Relaxed surfaces of Ti3O4 (C2/m)

Miller indices refer to the conventional cell with roughly a = 9.7 Å, b = 4.0 Å, c = 8.6 Å, beta = 116.6°. A slab's termination, or an adsorbate's site, needn't be the most stable one. Unless it was free, the lattice is the bulk crystal's, which may come from another functional.

A (010) slab (64 O and 48 Ti atoms), relaxed in r2SCAN+U:
112
Lattice="8.3641 0 0 0 17.2491 0 0 0 21.3253" pbc="T T F"
O 2.08 1.044 7.237
O 6.268 1.092 7.238
O 2.101 9.726 7.21
O 6.269 9.693 7.217
O 0.078 7.65 7.332
O 4.104 7.656 7.333
Ti 2.088 3.277 7.436
Ti 6.275 11.924 7.419
O 4.245 16.266 7.368
O 8.273 16.268 7.352
Ti 6.268 3.265 7.486
O 2.088 5.423 7.539
O 6.275 5.367 7.526
Ti 2.089 7.483 7.471
Ti 6.275 7.453 7.474
O 0.061 11.716 7.456
Ti 2.055 11.889 7.451
O 2.077 13.985 7.536
Ti 2.081 16.077 7.49
Ti 6.257 16.104 7.51
O 4.253 3.094 7.602
O 8.287 3.078 7.609
O 4.107 11.729 7.602
O 6.261 14.049 7.587
Ti 4.18 1.025 7.739
Ti 8.352 1.013 7.746
Ti 0 9.66 7.697
Ti 4.183 9.657 7.714
Ti 2.092 5.38 9.395
Ti 6.273 5.433 9.405
O 2.01 11.987 9.433
Ti 2.066 14.032 9.404
O 2.089 3.378 9.528
O 6.269 3.407 9.451
Ti 4.197 7.641 9.487
Ti 8.36 7.641 9.489
O 6.337 11.964 9.526
Ti 6.275 14.002 9.458
Ti 0.022 16.234 9.508
Ti 4.155 16.256 9.523
O 2.094 7.474 9.565
O 0.004 9.714 9.64
O 4.208 9.739 9.647
Ti 8.312 11.819 9.625
Ti 4.229 11.947 9.645
O 6.266 16.101 9.611
O 0 1.102 9.671
O 4.173 1.095 9.669
Ti 0.029 3.317 9.67
Ti 4.148 3.314 9.667
O 0.003 5.473 9.707
O 4.181 5.472 9.704
O 6.278 7.517 9.687
O 8.359 14.027 9.747
O 4.166 14.089 9.715
O 2.089 16.088 9.696
O 0.005 7.545 11.609
O 4.177 7.54 11.602
O 4.172 11.903 11.649
O 4.181 16.151 11.634
O 8.354 16.153 11.615
Ti 0.04 1.051 11.681
Ti 4.134 1.056 11.691
O 0.002 3.281 11.669
O 4.177 3.28 11.669
O 2.092 5.535 11.728
O 6.273 5.546 11.666
O 2.09 9.628 11.746
Ti 0.049 9.719 11.689
Ti 4.143 9.69 11.665
O 0.007 11.907 11.695
O 6.265 14.165 11.667
O 2.088 0.995 11.78
Ti 4.198 5.373 11.813
Ti 8.349 5.376 11.817
Ti 6.276 7.625 11.837
Ti 4.185 13.988 11.829
O 2.084 14.137 11.772
O 6.269 1.018 11.922
Ti 2.09 7.626 11.917
O 6.281 9.666 11.911
Ti 8.347 13.966 11.875
Ti 2.084 16.237 11.923
Ti 6.271 16.229 11.887
Ti 0.022 3.334 13.597
Ti 4.159 3.333 13.598
Ti 0.014 11.968 13.628
Ti 4.155 11.952 13.591
O 4.187 1.293 13.707
O 8.358 1.293 13.698
O 4.181 9.912 13.677
O 8.352 9.912 13.706
Ti 2.091 5.493 13.827
O 2.091 7.56 13.774
O 6.27 7.723 13.768
O 2.085 16.174 13.799
O 6.272 16.346 13.789
Ti 2.091 1.02 13.88
Ti 6.274 1.121 13.872
Ti 6.274 5.605 13.868
Ti 2.081 9.674 13.851
Ti 6.271 9.731 13.863
Ti 2.073 14.118 13.864
Ti 6.276 14.201 13.88
O 0.063 5.345 13.978
O 4.119 5.346 13.974
O 0.056 13.978 14.043
O 4.112 13.957 13.983
O 6.274 3.181 14.106
O 2.09 3.323 14.097
O 6.254 11.81 14.114
O 2.094 11.923 14.109

A (010) slab with CO added as an adsorbate (1 C, 65 O and 48 Ti atoms, net moment 4 μB), relaxed in r2SCAN+U with the first 28 atoms held:
114
Lattice="8.3641 0 0 0 17.2491 0 0 0 21.3253" pbc="T T F"
O 2.086 1.171 6.04
O 6.264 1.16 6.048
O 1.966 9.919 5.979
O 6.381 9.929 5.969
O 4.187 7.741 6.136
O 8.36 7.725 6.123
O 8.352 16.351 6.095
O 4.177 3.086 6.243
Ti 6.317 7.219 6.166
Ti 2.047 7.253 6.178
Ti 2.062 11.989 6.213
Ti 6.306 12.027 6.203
O 6.278 13.975 6.245
Ti 2.038 16.05 6.235
O 4.174 16.325 6.236
Ti 2.105 3.227 6.266
Ti 6.249 3.224 6.263
O 2.073 5.24 6.27
O 6.287 5.223 6.256
O 2.074 13.945 6.263
Ti 6.311 16.056 6.255
O 8.361 3.107 6.411
Ti 4.219 9.705 6.391
Ti 8.355 9.753 6.379
O 4.182 11.698 6.355
O 8.363 11.784 6.364
Ti 4.173 1.083 6.501
Ti 8.36 1.083 6.553
O 2.083 3.362 8.239
O 6.273 3.353 8.232
Ti 2.09 5.414 8.223
Ti 6.274 5.409 8.23
Ti 4.175 7.612 8.198
Ti 0.005 7.704 8.248
O 2.092 12.005 8.167
O 6.258 12.005 8.16
Ti 2.098 14.067 8.209
Ti 6.239 14.07 8.212
O 6.279 7.502 8.337
O 8.362 9.674 8.33
Ti 4.174 16.223 8.281
Ti 8.358 16.285 8.286
O 4.163 1.184 8.401
Ti 4.182 3.271 8.388
O 4.183 5.341 8.39
O 0 5.569 8.417
O 2.084 7.5 8.353
O 4.185 9.746 8.435
Ti 4.181 11.87 8.42
O 2.076 16.14 8.419
O 6.27 16.147 8.442
O 0.004 1.124 8.455
Ti 8.359 3.359 8.473
Ti 8.356 11.815 8.471
O 4.167 14.008 8.465
O 8.359 14.097 8.527
O 4.18 7.506 10.257
O 0.009 7.627 10.333
Ti 4.218 1.146 10.436
O 2.086 5.534 10.427
O 6.281 5.546 10.398
Ti 4.135 9.66 10.381
O 4.153 11.867 10.425
O 2.081 14.142 10.442
O 6.249 14.101 10.378
O 4.114 16.14 10.39
O 0.036 16.218 10.443
Ti 8.297 1.178 10.488
O 4.207 3.23 10.467
O 8.329 3.301 10.479
Ti 4.206 5.252 10.531
Ti 8.343 5.313 10.511
O 2.081 9.663 10.547
Ti 0.026 9.854 10.455
O 8.357 11.916 10.484
O 6.252 1 10.593
Ti 6.275 7.63 10.551
Ti 2.098 7.656 10.598
O 6.282 9.65 10.594
Ti 4.188 13.951 10.572
Ti 8.312 14.044 10.552
Ti 2.045 16.239 10.61
O 2.083 0.98 10.656
Ti 6.274 16.213 10.669
Ti 4.228 3.286 12.428
O 6.261 7.605 12.422
Ti 4.182 11.928 12.358
O 4.106 1.216 12.513
Ti 8.347 3.28 12.46
Ti 2.095 5.512 12.535
O 2.114 7.534 12.484
O 4.271 9.876 12.48
Ti 0.03 11.923 12.472
O 0.013 13.971 12.499
Ti 2.162 14.272 12.547
Ti 2.087 1.035 12.627
O 0.083 1.177 12.585
O 0.105 5.356 12.637
Ti 6.303 9.666 12.575
Ti 6.203 14.188 12.557
O 2.116 16.176 12.614
O 6.245 16.178 12.592
Ti 6.299 0.966 12.678
O 4.082 5.278 12.689
Ti 2.094 9.592 12.665
O 8.29 9.904 12.657
O 2.161 3.222 12.816
O 6.186 3.271 12.808
Ti 6.317 5.562 12.805
O 6.35 11.924 12.804
O 2.009 12.006 12.815
O 4.155 13.903 12.753
C 6.359 5.702 14.861
O 6.394 5.78 16.009

A (010) slab with CO added as an adsorbate (1 C, 65 O and 48 Ti atoms, net moment 4 μB), relaxed in r2SCAN+U with the first 28 atoms held:
114
Lattice="8.3641 0 0 0 17.2491 0 0 0 21.3253" pbc="T T F"
O 2.086 1.171 6.04
O 6.264 1.16 6.048
O 1.966 9.919 5.979
O 6.381 9.929 5.969
O 4.187 7.741 6.136
O 8.36 7.725 6.123
O 8.352 16.351 6.095
O 4.177 3.086 6.243
Ti 6.317 7.219 6.166
Ti 2.047 7.253 6.178
Ti 2.062 11.989 6.213
Ti 6.306 12.027 6.203
O 6.278 13.975 6.245
Ti 2.038 16.05 6.235
O 4.174 16.325 6.236
Ti 2.105 3.227 6.266
Ti 6.249 3.224 6.263
O 2.073 5.24 6.27
O 6.287 5.223 6.256
O 2.074 13.945 6.263
Ti 6.311 16.056 6.255
O 8.361 3.107 6.411
Ti 4.219 9.705 6.391
Ti 8.355 9.753 6.379
O 4.182 11.698 6.355
O 8.363 11.784 6.364
Ti 4.173 1.083 6.501
Ti 8.36 1.083 6.553
O 2.082 3.361 8.238
O 6.274 3.35 8.231
Ti 2.09 5.415 8.221
Ti 6.273 5.409 8.228
Ti 4.187 7.609 8.203
O 2.094 12.004 8.167
O 6.262 12.012 8.162
Ti 2.101 14.065 8.213
Ti 6.239 14.071 8.217
O 6.282 7.501 8.34
Ti 8.362 7.702 8.251
O 0 9.673 8.331
Ti 4.162 16.228 8.275
Ti 0.002 16.289 8.281
O 4.163 1.184 8.405
Ti 4.182 3.27 8.384
O 4.18 5.337 8.385
O 0.002 5.567 8.412
O 2.087 7.497 8.359
O 4.189 9.744 8.434
Ti 4.181 11.869 8.425
O 2.073 16.142 8.413
O 6.267 16.153 8.434
O 0.006 1.124 8.456
Ti 8.358 3.362 8.472
Ti 8.358 11.811 8.471
O 4.171 14.013 8.453
O 8.352 14.098 8.532
O 4.184 7.501 10.268
O 0.002 7.617 10.342
Ti 4.216 1.153 10.442
O 2.085 5.533 10.429
O 6.276 5.518 10.355
Ti 4.139 9.655 10.379
O 4.164 11.863 10.426
O 2.083 14.138 10.43
O 6.249 14.149 10.435
O 4.11 16.145 10.377
O 0.049 16.221 10.432
Ti 8.311 1.182 10.493
O 4.205 3.231 10.468
O 8.342 3.306 10.478
Ti 4.194 5.252 10.525
Ti 8.35 5.324 10.508
O 2.083 9.661 10.548
Ti 0.024 9.852 10.459
O 8.351 11.914 10.481
O 6.257 1.028 10.594
Ti 6.274 7.603 10.609
Ti 2.097 7.654 10.598
O 6.282 9.631 10.599
Ti 4.198 13.944 10.561
Ti 8.303 14.043 10.553
Ti 2.052 16.235 10.609
Ti 6.285 16.259 10.604
O 2.089 0.979 10.667
Ti 4.21 3.284 12.431
Ti 4.197 11.925 12.357
O 4.11 1.209 12.519
Ti 0.005 3.271 12.453
Ti 2.089 5.512 12.538
O 2.111 7.534 12.486
O 6.266 7.612 12.502
O 4.273 9.87 12.484
Ti 0.014 11.919 12.469
O 0.001 13.969 12.492
Ti 2.161 14.236 12.535
O 6.254 16.177 12.474
Ti 2.094 0.996 12.639
O 0.093 1.172 12.595
Ti 6.303 5.547 12.567
Ti 6.305 9.658 12.579
O 2.117 16.149 12.612
Ti 6.303 0.995 12.688
O 0.09 5.346 12.657
O 4.091 5.284 12.698
Ti 2.098 9.593 12.664
O 8.296 9.901 12.66
O 4.18 13.899 12.704
O 2.169 3.223 12.822
O 6.358 11.898 12.79
O 2.008 12.032 12.807
O 6.186 3.281 12.853
Ti 6.242 14.198 12.914
C 6.349 14.271 14.952
O 6.426 14.282 16.104

A (010) slab with CO added as an adsorbate (1 C, 65 O and 48 Ti atoms, net moment 4 μB), relaxed in r2SCAN+U with the first 28 atoms held:
114
Lattice="8.3641 0 0 0 17.2491 0 0 0 21.3253" pbc="T T F"
O 2.086 1.171 6.04
O 6.264 1.16 6.048
O 1.966 9.919 5.979
O 6.381 9.929 5.969
O 4.187 7.741 6.136
O 8.36 7.725 6.123
O 8.352 16.351 6.095
O 4.177 3.086 6.243
Ti 6.317 7.219 6.166
Ti 2.047 7.253 6.178
Ti 2.062 11.989 6.213
Ti 6.306 12.027 6.203
O 6.278 13.975 6.245
Ti 2.038 16.05 6.235
O 4.174 16.325 6.236
Ti 2.105 3.227 6.266
Ti 6.249 3.224 6.263
O 2.073 5.24 6.27
O 6.287 5.223 6.256
O 2.074 13.945 6.263
Ti 6.311 16.056 6.255
O 8.361 3.107 6.411
Ti 4.219 9.705 6.391
Ti 8.355 9.753 6.379
O 4.182 11.698 6.355
O 8.363 11.784 6.364
Ti 4.173 1.083 6.501
Ti 8.36 1.083 6.553
O 6.272 3.349 8.233
O 2.083 3.357 8.237
Ti 2.088 5.413 8.221
Ti 6.272 5.41 8.227
Ti 4.185 7.606 8.202
O 2.093 12.004 8.167
O 6.259 12.009 8.161
Ti 2.1 14.065 8.209
Ti 6.24 14.073 8.213
O 6.28 7.502 8.339
Ti 8.36 7.702 8.25
O 8.363 9.673 8.332
Ti 4.173 16.224 8.281
Ti 8.36 16.286 8.288
O 4.178 1.181 8.411
Ti 4.181 3.271 8.384
O 4.178 5.337 8.379
O 0.001 5.568 8.409
O 2.085 7.494 8.358
O 4.187 9.743 8.436
Ti 4.181 11.867 8.423
O 2.076 16.141 8.42
O 6.27 16.158 8.445
O 8.358 1.13 8.455
Ti 8.358 3.367 8.464
Ti 8.357 11.814 8.47
O 4.168 14.006 8.464
O 8.36 14.098 8.528
O 4.18 7.496 10.266
O 8.363 7.612 10.34
Ti 4.236 1.149 10.446
O 2.081 5.523 10.425
O 6.274 5.515 10.35
Ti 4.136 9.65 10.38
O 4.156 11.858 10.427
O 2.083 14.136 10.446
O 6.251 14.107 10.383
O 4.116 16.136 10.388
O 0.041 16.222 10.441
Ti 8.311 1.191 10.488
O 4.204 3.226 10.462
O 8.338 3.3 10.472
Ti 4.191 5.248 10.518
Ti 8.345 5.315 10.503
Ti 0.021 9.849 10.458
O 8.354 11.912 10.483
Ti 2.093 7.643 10.603
Ti 6.271 7.601 10.612
O 6.279 9.631 10.604
O 2.078 9.65 10.555
Ti 4.19 13.941 10.573
Ti 8.312 14.043 10.554
Ti 2.053 16.23 10.61
O 2.083 0.972 10.684
Ti 6.28 16.22 10.666
O 6.272 0.993 10.764
Ti 4.233 3.277 12.426
Ti 4.178 11.921 12.36
O 4.104 1.214 12.512
Ti 8.343 3.242 12.457
Ti 2.08 5.481 12.537
O 2.103 7.517 12.486
O 6.26 7.611 12.507
O 4.264 9.871 12.483
Ti 0.029 11.917 12.472
O 0.014 13.966 12.498
O 0.081 1.155 12.564
O 0.08 5.323 12.647
Ti 6.297 5.552 12.557
Ti 6.3 9.659 12.582
Ti 6.201 14.172 12.575
Ti 2.159 14.257 12.553
O 2.114 16.164 12.617
O 6.236 16.184 12.557
Ti 2.09 1.012 12.651
O 4.085 5.273 12.686
Ti 2.088 9.574 12.671
O 8.288 9.9 12.662
O 2.158 3.217 12.817
O 6.185 3.297 12.807
O 6.352 11.916 12.806
O 2.008 12.009 12.814
O 4.15 13.891 12.756
Ti 6.29 0.955 12.913
C 6.306 0.904 14.974
O 6.315 0.876 16.129

A (010) slab with CO added as an adsorbate (1 C, 65 O and 48 Ti atoms, net moment 4 μB), relaxed in r2SCAN+U with the first 28 atoms held:
114
Lattice="8.3641 0 0 0 17.2491 0 0 0 21.3253" pbc="T T F"
O 2.086 1.171 6.04
O 6.264 1.16 6.048
O 1.966 9.919 5.979
O 6.381 9.929 5.969
O 4.187 7.741 6.136
O 8.36 7.725 6.123
O 8.352 16.351 6.095
O 4.177 3.086 6.243
Ti 6.317 7.219 6.166
Ti 2.047 7.253 6.178
Ti 2.062 11.989 6.213
Ti 6.306 12.027 6.203
O 6.278 13.975 6.245
Ti 2.038 16.05 6.235
O 4.174 16.325 6.236
Ti 2.105 3.227 6.266
Ti 6.249 3.224 6.263
O 2.073 5.24 6.27
O 6.287 5.223 6.256
O 2.074 13.945 6.263
Ti 6.311 16.056 6.255
O 8.361 3.107 6.411
Ti 4.219 9.705 6.391
Ti 8.355 9.753 6.379
O 4.182 11.698 6.355
O 8.363 11.784 6.364
Ti 4.173 1.083 6.501
Ti 8.36 1.083 6.553
O 2.084 3.361 8.238
O 6.273 3.352 8.231
Ti 2.089 5.411 8.22
Ti 6.273 5.409 8.228
Ti 4.191 7.604 8.199
Ti 8.357 7.702 8.249
O 2.092 12.002 8.167
O 6.26 12.004 8.16
Ti 2.099 14.066 8.209
Ti 6.242 14.07 8.212
O 6.28 7.505 8.339
O 0.007 9.672 8.334
Ti 4.176 16.225 8.281
Ti 8.358 16.287 8.286
O 4.166 1.182 8.405
Ti 4.183 3.266 8.386
O 4.179 5.335 8.383
O 0.002 5.568 8.41
O 2.086 7.501 8.361
O 4.172 9.745 8.436
Ti 4.18 11.877 8.421
O 2.077 16.14 8.418
O 6.271 16.147 8.441
O 0.004 1.125 8.457
Ti 8.358 3.363 8.472
Ti 8.356 11.814 8.47
O 4.168 14.011 8.462
O 8.36 14.096 8.525
O 4.181 7.503 10.259
O 8.361 7.62 10.337
Ti 4.222 1.145 10.442
O 2.082 5.532 10.431
O 6.275 5.522 10.356
Ti 4.143 9.663 10.372
O 4.157 11.864 10.42
O 2.083 14.141 10.439
O 6.25 14.099 10.377
O 4.116 16.139 10.389
O 0.039 16.217 10.443
Ti 8.302 1.175 10.491
O 4.209 3.226 10.467
O 8.336 3.3 10.477
Ti 4.192 5.249 10.525
Ti 8.347 5.317 10.508
Ti 0.023 9.857 10.464
O 8.357 11.911 10.482
Ti 8.312 14.042 10.55
O 6.256 0.999 10.6
Ti 6.271 7.605 10.61
Ti 2.092 7.652 10.565
O 6.276 9.639 10.612
Ti 4.191 13.947 10.569
Ti 2.049 16.238 10.606
O 2.087 0.983 10.662
O 2.087 9.647 10.679
Ti 6.277 16.212 10.673
Ti 4.215 3.29 12.432
O 2.113 7.546 12.446
Ti 4.178 11.922 12.363
O 4.105 1.215 12.521
Ti 0.001 3.278 12.456
Ti 2.084 5.5 12.547
O 6.252 7.62 12.503
O 4.257 9.874 12.462
Ti 0.039 11.924 12.471
O 0.014 13.973 12.497
Ti 2.162 14.253 12.541
Ti 2.092 1.004 12.632
O 0.091 1.176 12.591
Ti 6.298 5.553 12.569
Ti 6.311 9.659 12.588
O 8.297 9.903 12.641
Ti 6.21 14.191 12.557
O 2.12 16.165 12.616
O 6.248 16.185 12.591
Ti 6.301 0.981 12.687
O 4.088 5.289 12.697
O 0.084 5.356 12.657
O 4.161 13.894 12.746
O 2.165 3.235 12.821
O 6.187 3.286 12.848
Ti 2.108 9.55 12.837
O 6.358 11.921 12.797
O 2.014 12.038 12.782
C 2.205 9.489 14.899
O 2.273 9.451 16.049

A (010) slab (64 O and 48 Ti atoms, net moment 4 μB), relaxed in r2SCAN+U with the first 28 atoms held:
112
Lattice="8.3641 0 0 0 17.2491 0 0 0 21.3253" pbc="T T F"
O 2.086 1.171 6.04
O 6.264 1.16 6.048
O 1.966 9.919 5.979
O 6.381 9.929 5.969
O 4.187 7.741 6.136
O 8.36 7.725 6.123
O 8.352 16.351 6.095
O 4.177 3.086 6.243
Ti 6.317 7.219 6.166
Ti 2.047 7.253 6.178
Ti 2.062 11.989 6.213
Ti 6.306 12.027 6.203
O 6.278 13.975 6.245
Ti 2.038 16.05 6.235
O 4.174 16.325 6.236
Ti 2.105 3.227 6.266
Ti 6.249 3.224 6.263
O 2.073 5.24 6.27
O 6.287 5.223 6.256
O 2.074 13.945 6.263
Ti 6.311 16.056 6.255
O 8.361 3.107 6.411
Ti 4.219 9.705 6.391
Ti 8.355 9.753 6.379
O 4.182 11.698 6.355
O 8.363 11.784 6.364
Ti 4.173 1.083 6.501
Ti 8.36 1.083 6.553
O 2.083 3.361 8.237
O 6.273 3.351 8.231
Ti 2.089 5.414 8.221
Ti 6.273 5.411 8.227
Ti 4.186 7.608 8.203
O 2.092 12.004 8.167
O 6.258 12.005 8.16
Ti 2.099 14.066 8.208
Ti 6.24 14.07 8.212
O 6.28 7.503 8.34
Ti 8.361 7.702 8.251
O 8.363 9.674 8.331
Ti 4.175 16.224 8.282
Ti 8.358 16.286 8.286
O 4.165 1.182 8.404
Ti 4.182 3.27 8.386
O 4.179 5.336 8.385
O 0.001 5.568 8.409
O 2.086 7.497 8.359
O 4.188 9.744 8.435
Ti 4.181 11.868 8.421
O 2.075 16.14 8.421
O 6.271 16.146 8.442
O 0.003 1.125 8.456
Ti 8.357 3.365 8.471
Ti 8.356 11.814 8.469
O 4.168 14.007 8.465
O 8.358 14.096 8.525
O 4.182 7.503 10.267
O -0.001 7.618 10.341
Ti 4.22 1.144 10.44
O 2.084 5.531 10.428
O 6.274 5.523 10.356
Ti 4.136 9.657 10.379
O 4.152 11.866 10.425
O 2.081 14.141 10.441
O 6.249 14.102 10.38
O 4.115 16.14 10.391
O 0.037 16.217 10.444
Ti 8.301 1.177 10.49
O 4.208 3.227 10.466
O 8.336 3.303 10.474
Ti 4.194 5.251 10.525
Ti 8.347 5.323 10.507
O 2.08 9.66 10.547
Ti 0.022 9.852 10.457
O 8.353 11.915 10.48
Ti 8.311 14.044 10.549
O 6.254 1.001 10.601
Ti 6.271 7.608 10.611
Ti 2.095 7.652 10.599
O 6.279 9.637 10.601
Ti 4.188 13.952 10.572
Ti 2.046 16.238 10.608
O 2.084 0.979 10.66
Ti 6.275 16.215 10.672
Ti 0.002 3.276 12.449
Ti 4.22 3.292 12.429
Ti 4.182 11.931 12.355
O 4.106 1.217 12.517
Ti 2.084 5.509 12.538
O 2.108 7.537 12.488
O 6.261 7.619 12.506
O 4.267 9.882 12.484
Ti 0.025 11.926 12.468
O 0.012 13.975 12.497
Ti 2.16 14.268 12.544
Ti 2.09 1.024 12.629
O 0.087 1.175 12.593
Ti 6.302 5.558 12.566
Ti 6.3 9.669 12.579
Ti 6.201 14.197 12.556
O 2.117 16.174 12.616
O 6.247 16.185 12.596
Ti 6.299 0.979 12.684
O 4.088 5.287 12.701
O 0.085 5.351 12.661
Ti 2.088 9.593 12.662
O 8.288 9.908 12.664
O 2.166 3.225 12.823
O 6.188 3.286 12.848
O 6.348 11.932 12.803
O 2.007 12.012 12.815
O 4.152 13.904 12.756

A (010) slab with H2O added as an adsorbate (2 H, 65 O and 48 Ti atoms, net moment 4 μB), relaxed in r2SCAN+U with the first 28 atoms held:
115
Lattice="8.3641 0 0 0 17.2491 0 0 0 21.3253" pbc="T T F"
O 2.086 1.171 6.04
O 6.264 1.16 6.048
O 1.966 9.919 5.979
O 6.381 9.929 5.969
O 4.187 7.741 6.136
O 8.36 7.725 6.123
O 8.352 16.351 6.095
O 4.177 3.086 6.243
Ti 6.317 7.219 6.166
Ti 2.047 7.253 6.178
Ti 2.062 11.989 6.213
Ti 6.306 12.027 6.203
O 6.278 13.975 6.245
Ti 2.038 16.05 6.235
O 4.174 16.325 6.236
Ti 2.105 3.227 6.266
Ti 6.249 3.224 6.263
O 2.073 5.24 6.27
O 6.287 5.223 6.256
O 2.074 13.945 6.263
Ti 6.311 16.056 6.255
O 8.361 3.107 6.411
Ti 4.219 9.705 6.391
Ti 8.355 9.753 6.379
O 4.182 11.698 6.355
O 8.363 11.784 6.364
Ti 4.173 1.083 6.501
Ti 8.36 1.083 6.553
O 2.083 3.362 8.237
O 6.274 3.352 8.231
Ti 2.088 5.416 8.221
Ti 6.271 5.411 8.228
Ti 4.185 7.608 8.203
Ti 8.36 7.703 8.25
O 2.092 12.005 8.167
O 6.258 12.003 8.16
Ti 2.099 14.066 8.208
Ti 6.241 14.069 8.212
O 6.279 7.503 8.339
O 8.362 9.674 8.33
Ti 4.177 16.225 8.281
Ti 8.357 16.288 8.285
O 4.172 1.183 8.404
Ti 4.183 3.269 8.387
O 4.178 5.334 8.389
O 0 5.565 8.407
O 2.084 7.5 8.359
O 4.188 9.745 8.433
Ti 4.181 11.87 8.419
O 2.077 16.141 8.419
O 6.271 16.145 8.439
O 0.001 1.126 8.457
Ti 8.358 3.365 8.47
Ti 8.356 11.814 8.468
O 4.167 14.009 8.464
O 8.36 14.096 8.524
O 4.18 7.505 10.267
O 8.362 7.622 10.34
Ti 4.229 1.141 10.446
O 2.083 5.536 10.426
O 6.273 5.527 10.36
Ti 4.136 9.658 10.378
O 4.152 11.867 10.423
O 2.081 14.142 10.441
O 6.25 14.095 10.374
O 4.114 16.141 10.39
O 0.039 16.217 10.444
Ti 8.299 1.173 10.499
O 4.222 3.227 10.469
O 8.333 3.299 10.468
Ti 4.192 5.256 10.532
Ti 8.346 5.33 10.508
O 2.079 9.667 10.54
Ti 0.022 9.853 10.455
O 8.353 11.916 10.48
Ti 8.31 14.044 10.549
O 6.258 0.983 10.611
Ti 6.269 7.612 10.609
Ti 2.094 7.66 10.595
O 6.28 9.641 10.597
Ti 4.189 13.953 10.571
Ti 2.045 16.24 10.602
O 2.088 0.984 10.653
Ti 6.277 16.209 10.671
Ti 0.028 3.303 12.437
Ti 4.177 3.309 12.429
Ti 4.181 11.932 12.352
O 4.106 1.229 12.511
Ti 2.082 5.541 12.535
O 2.106 7.556 12.488
O 6.26 7.628 12.504
O 4.267 9.883 12.481
Ti 0.025 11.926 12.466
O 0.015 13.971 12.497
Ti 2.164 14.264 12.542
Ti 2.092 1.003 12.623
O 0.088 1.195 12.598
Ti 6.294 5.571 12.574
Ti 6.3 9.676 12.575
Ti 6.2 14.183 12.554
O 2.118 16.171 12.615
O 6.25 16.169 12.582
Ti 6.286 0.961 12.723
O 4.083 5.31 12.709
O 0.085 5.372 12.668
Ti 2.091 9.609 12.654
O 8.29 9.911 12.661
O 2.171 3.242 12.816
O 6.35 11.925 12.805
O 2.01 12.007 12.812
O 4.151 13.905 12.757
O 6.188 3.339 12.932
H 6.259 2.526 14.5
O 6.219 1.623 14.917
H 7.013 1.516 15.447

A (010) slab with H2O added as an adsorbate (2 H, 65 O and 48 Ti atoms, net moment 4 μB), relaxed in r2SCAN+U with the first 28 atoms held:
115
Lattice="8.3641 0 0 0 17.2491 0 0 0 21.3253" pbc="T T F"
O 2.086 1.171 6.04
O 6.264 1.16 6.048
O 1.966 9.919 5.979
O 6.381 9.929 5.969
O 4.187 7.741 6.136
O 8.36 7.725 6.123
O 8.352 16.351 6.095
O 4.177 3.086 6.243
Ti 6.317 7.219 6.166
Ti 2.047 7.253 6.178
Ti 2.062 11.989 6.213
Ti 6.306 12.027 6.203
O 6.278 13.975 6.245
Ti 2.038 16.05 6.235
O 4.174 16.325 6.236
Ti 2.105 3.227 6.266
Ti 6.249 3.224 6.263
O 2.073 5.24 6.27
O 6.287 5.223 6.256
O 2.074 13.945 6.263
Ti 6.311 16.056 6.255
O 8.361 3.107 6.411
Ti 4.219 9.705 6.391
Ti 8.355 9.753 6.379
O 4.182 11.698 6.355
O 8.363 11.784 6.364
Ti 4.173 1.083 6.501
Ti 8.36 1.083 6.553
O 2.083 3.356 8.236
O 6.275 3.355 8.232
Ti 2.091 5.405 8.22
Ti 6.274 5.412 8.225
Ti 4.192 7.61 8.193
Ti 8.36 7.709 8.247
O 2.09 12.005 8.169
O 6.252 12.003 8.161
Ti 2.097 14.064 8.212
Ti 6.245 14.067 8.219
O 6.283 7.509 8.341
O 8.363 9.671 8.337
Ti 4.173 16.221 8.282
Ti 8.359 16.283 8.289
O 4.165 1.18 8.403
Ti 4.184 3.269 8.385
O 4.182 5.332 8.387
O 0.003 5.562 8.409
O 2.088 7.493 8.361
O 4.168 9.744 8.43
Ti 4.178 11.871 8.428
O 2.076 16.138 8.426
O 6.27 16.147 8.444
O 0.004 1.126 8.457
Ti 8.359 3.363 8.47
Ti 8.355 11.814 8.471
O 4.168 14.011 8.47
O 8.363 14.106 8.54
O 4.185 7.494 10.26
O 8.363 7.608 10.33
Ti 4.226 1.145 10.436
O 2.087 5.505 10.421
O 6.279 5.544 10.366
Ti 4.142 9.644 10.384
O 4.132 11.86 10.425
O 6.25 14.102 10.387
O 4.113 16.146 10.388
O 0.041 16.22 10.446
Ti 8.302 1.175 10.484
O 4.223 3.228 10.463
O 8.331 3.297 10.472
Ti 4.202 5.254 10.528
Ti 8.347 5.322 10.506
Ti 2.098 7.625 10.546
Ti 0.023 9.856 10.476
O 8.362 11.906 10.486
O 2.084 14.145 10.476
O 6.26 1.004 10.593
Ti 6.271 7.627 10.582
O 6.267 9.663 10.607
Ti 4.185 13.941 10.584
Ti 8.317 14.022 10.58
Ti 2.045 16.25 10.609
O 2.085 0.988 10.651
O 2.073 9.614 10.668
Ti 6.275 16.22 10.659
Ti 4.27 3.316 12.426
O 2.102 7.488 12.443
O 4.146 9.867 12.387
Ti 4.206 11.895 12.374
O 4.118 1.246 12.506
Ti 8.352 3.297 12.45
Ti 2.084 5.462 12.538
O 6.288 7.71 12.486
Ti 8.257 11.865 12.47
O 0.014 13.984 12.516
Ti 2.092 1.105 12.62
O 0.082 1.194 12.58
Ti 6.309 5.624 12.577
Ti 6.383 9.741 12.576
O 0.135 9.808 12.627
Ti 6.207 14.193 12.577
Ti 2.155 14.374 12.586
O 6.239 16.193 12.573
O 2.124 16.25 12.617
Ti 6.306 0.981 12.68
O 4.102 5.303 12.707
O 0.077 5.368 12.661
O 2.17 3.243 12.831
O 6.209 3.31 12.85
Ti 2.092 9.439 12.807
O 6.243 11.835 12.831
O 4.146 13.895 12.757
O 2.038 12.146 13.052
H 2.134 11.71 13.93
O 2.393 10.053 14.635
H 3.002 9.644 15.252
